Relaxed structures: Ni3C

Films of Ni3C with (11-20) faces were cut to different thicknesses. Each has the bulk's composition, and bare surfaces. The in-plane lattice was held at the bulk's, and all atoms relaxed.

The (11-20) surface of Ni3C (P6322), 4.5 Å film, relaxed in r2SCAN:
16
Lattice="4.2789 0 0 0 7.8657 0 0 0 16.8516" pbc="T T F"
Ni 2.139 0 6.688
Ni 2.108 2.725 6.794
Ni 2.17 5.14 6.794
C 3.217 1.404 7.23
C 1.062 6.462 7.23
Ni 0 0 7.889
Ni 0.038 2.671 7.976
Ni 4.241 5.195 7.976
Ni 2.177 1.262 8.875
Ni 2.102 6.604 8.875
Ni 2.139 3.933 8.962
C 1.077 2.529 9.621
C 3.201 5.337 9.621
Ni 4.248 1.208 10.058
Ni 0.031 6.658 10.058
Ni 0 3.933 10.163

The (11-20) surface of Ni3C (P6322), 4.5 Å film, relaxed in PBEsol:
16
Lattice="4.2777 0 0 0 7.827 0 0 0 16.8516" pbc="T T F"
Ni 2.139 0 6.693
Ni 2.106 2.711 6.805
Ni 2.172 5.116 6.805
C 3.226 1.395 7.224
C 1.052 6.432 7.224
Ni 0 0 7.895
Ni 0.036 2.657 7.988
Ni 4.242 5.17 7.988
Ni 2.174 1.256 8.863
Ni 2.103 6.571 8.863
Ni 2.139 3.914 8.956
C 1.087 2.519 9.628
C 3.19 5.308 9.628
Ni 4.244 1.203 10.047
Ni 0.033 6.624 10.047
Ni 0 3.914 10.158

The (11-20) surface of Ni3C (P6322), 6.8 Å film, relaxed in r2SCAN:
24
Lattice="4.2789 0 0 0 7.8657 0 0 0 19.111" pbc="T T F"
Ni 2.139 0 6.649
Ni 2.09 2.677 6.774
Ni 2.189 5.189 6.774
C 3.204 1.374 7.256
C 1.075 6.491 7.256
Ni 0 0 7.939
Ni 0.017 2.662 7.986
Ni 4.262 5.203 7.986
Ni 2.139 3.933 8.837
Ni 2.165 1.236 8.863
Ni 2.114 6.63 8.863
C 1.07 2.569 9.556
C 3.209 5.296 9.556
Ni 4.253 1.236 10.248
Ni 0.025 6.63 10.248
Ni 0 3.933 10.274
Ni 2.123 2.662 11.125
Ni 2.156 5.203 11.125
Ni 2.139 0 11.172
C 3.215 1.374 11.855
C 1.064 6.491 11.855
Ni 0.049 2.677 12.337
Ni 4.23 5.189 12.337
Ni 0 0 12.462

The (11-20) surface of Ni3C (P6322), 6.8 Å film, relaxed in PBEsol:
24
Lattice="4.2777 0 0 0 7.827 0 0 0 19.111" pbc="T T F"
Ni 2.139 0 6.665
Ni 2.085 2.664 6.787
Ni 2.193 5.163 6.787
C 3.21 1.366 7.259
C 1.068 6.461 7.259
Ni 0 0 7.957
Ni 0.011 2.651 7.999
Ni 4.266 5.176 7.999
Ni 2.139 3.914 8.84
Ni 2.166 1.233 8.864
Ni 2.111 6.594 8.864
C 1.069 2.558 9.556
C 3.208 5.269 9.556
Ni 4.25 1.233 10.247
Ni 0.027 6.594 10.247
Ni 0 3.914 10.271
Ni 2.128 2.651 11.112
Ni 2.15 5.176 11.112
Ni 2.139 0 11.154
C 3.207 1.366 11.852
C 1.071 6.461 11.852
Ni 0.054 2.664 12.324
Ni 4.224 5.163 12.324
Ni 0 0 12.446

The (11-20) surface of Ni3C (P6322), 9.0 Å film, relaxed in r2SCAN:
32
Lattice="4.2789 0 0 0 7.8657 0 0 0 21.3705" pbc="T T F"
Ni 2.139 0 6.653
Ni 2.097 2.68 6.754
Ni 2.182 5.185 6.754
C 3.208 1.376 7.245
C 1.071 6.49 7.245
Ni 0 0 7.946
Ni 0.016 2.666 7.978
Ni 4.263 5.2 7.978
Ni 2.159 1.254 8.85
Ni 2.139 3.933 8.815
Ni 2.12 6.612 8.85
C 1.062 2.593 9.552
C 3.216 5.273 9.552
Ni 4.26 1.259 10.265
Ni 0 3.933 10.321
Ni 0.019 6.607 10.265
Ni 2.139 0 11.05
Ni 2.12 2.674 11.105
Ni 2.158 5.191 11.105
C 3.202 1.34 11.819
C 1.077 6.526 11.819
Ni 0.019 2.679 12.521
Ni 4.259 5.186 12.521
Ni 0 0 12.555
Ni 2.156 1.267 13.393
Ni 2.139 3.933 13.424
Ni 2.123 6.599 13.393
C 1.068 2.557 14.126
C 3.211 5.309 14.126
Ni 4.237 1.253 14.616
Ni 0.042 6.613 14.616
Ni 0 3.933 14.718

The (11-20) surface of Ni3C (P6322), 9.0 Å film, relaxed in PBEsol:
32
Lattice="4.2777 0 0 0 7.827 0 0 0 21.3705" pbc="T T F"
Ni 2.139 0 6.674
Ni 2.092 2.668 6.775
Ni 2.186 5.159 6.775
C 3.215 1.368 7.253
C 1.063 6.459 7.253
Ni 0 0 7.967
Ni 0.011 2.655 7.998
Ni 4.267 5.172 7.998
Ni 2.139 3.914 8.827
Ni 2.162 1.252 8.856
Ni 2.115 6.575 8.856
C 1.063 2.582 9.558
C 3.214 5.245 9.558
Ni 4.261 1.254 10.267
Ni 0 3.914 10.327
Ni 0.016 6.573 10.267
Ni 2.139 0 11.043
Ni 2.122 2.66 11.103
Ni 2.155 5.167 11.103
C 3.202 1.331 11.812
C 1.075 6.496 11.812
Ni 0 0 12.543
Ni 0.023 2.662 12.515
Ni 4.254 5.165 12.515
Ni 2.15 1.258 13.372
Ni 2.139 3.914 13.403
Ni 2.128 6.569 13.372
C 1.076 2.546 14.118
C 3.202 5.281 14.118
Ni 4.231 1.246 14.596
Ni 0.047 6.581 14.596
Ni 0 3.914 14.696

The (11-20) surface of Ni3C (P6322), 11.3 Å film, relaxed in r2SCAN:
40
Lattice="4.2789 0 0 0 7.8657 0 0 0 23.63" pbc="T T F"
Ni 2.139 0 6.648
Ni 2.1 2.682 6.75
Ni 2.179 5.184 6.75
C 3.207 1.376 7.24
C 1.071 6.49 7.24
Ni 0 0 7.941
Ni 0.015 2.666 7.974
Ni 4.264 5.199 7.974
Ni 2.153 1.254 8.84
Ni 2.139 3.933 8.811
Ni 2.126 6.612 8.84
C 1.059 2.599 9.545
C 3.22 5.267 9.545
Ni 4.262 1.258 10.261
Ni 0 3.933 10.339
Ni 0.017 6.608 10.261
Ni 2.139 0 11.035
Ni 2.13 2.656 11.088
Ni 2.149 5.21 11.088
C 3.209 1.32 11.815
C 1.07 6.546 11.815
Ni 0.009 2.656 12.542
Ni 4.27 5.21 12.542
Ni 0 0 12.595
Ni 2.139 3.933 13.291
Ni 2.156 1.258 13.369
Ni 2.123 6.608 13.369
C 1.08 2.599 14.085
C 3.199 5.267 14.085
Ni 4.266 1.254 14.79
Ni 0 3.933 14.819
Ni 0.013 6.612 14.79
Ni 2.139 0 15.689
Ni 2.125 2.666 15.656
Ni 2.154 5.199 15.656
C 3.211 1.376 16.39
C 1.068 6.49 16.39
Ni 0.039 2.682 16.88
Ni 4.239 5.184 16.88
Ni 0 0 16.982

The (11-20) surface of Ni3C (P6322), 11.3 Å film, relaxed in PBEsol:
40
Lattice="4.2777 0 0 0 7.827 0 0 0 23.63" pbc="T T F"
Ni 2.139 0 6.675
Ni 2.094 2.669 6.775
Ni 2.184 5.158 6.775
C 3.215 1.368 7.253
C 1.063 6.459 7.253
Ni 0 0 7.967
Ni 0.009 2.656 8.001
Ni 4.269 5.171 8.001
Ni 2.139 3.914 8.828
Ni 2.157 1.251 8.852
Ni 2.121 6.576 8.852
C 1.06 2.586 9.557
C 3.218 5.241 9.557
Ni 4.263 1.252 10.27
Ni 0 3.914 10.347
Ni 0.014 6.575 10.27
Ni 2.139 0 11.036
Ni 2.13 2.641 11.093
Ni 2.148 5.186 11.093
C 3.208 1.311 11.815
C 1.069 6.516 11.815
Ni 0.009 2.641 12.537
Ni 4.269 5.186 12.537
Ni 0 0 12.594
Ni 2.139 3.914 13.283
Ni 2.153 1.252 13.36
Ni 2.125 6.575 13.36
C 1.079 2.586 14.073
C 3.199 5.241 14.073
Ni 4.259 1.251 14.778
Ni 0 3.914 14.802
Ni 0.018 6.576 14.778
Ni 2.13 2.656 15.629
Ni 2.148 5.171 15.629
Ni 2.139 0 15.663
C 3.202 1.368 16.377
C 1.076 6.459 16.377
Ni 0.045 2.669 16.855
Ni 4.232 5.158 16.855
Ni 0 0 16.955
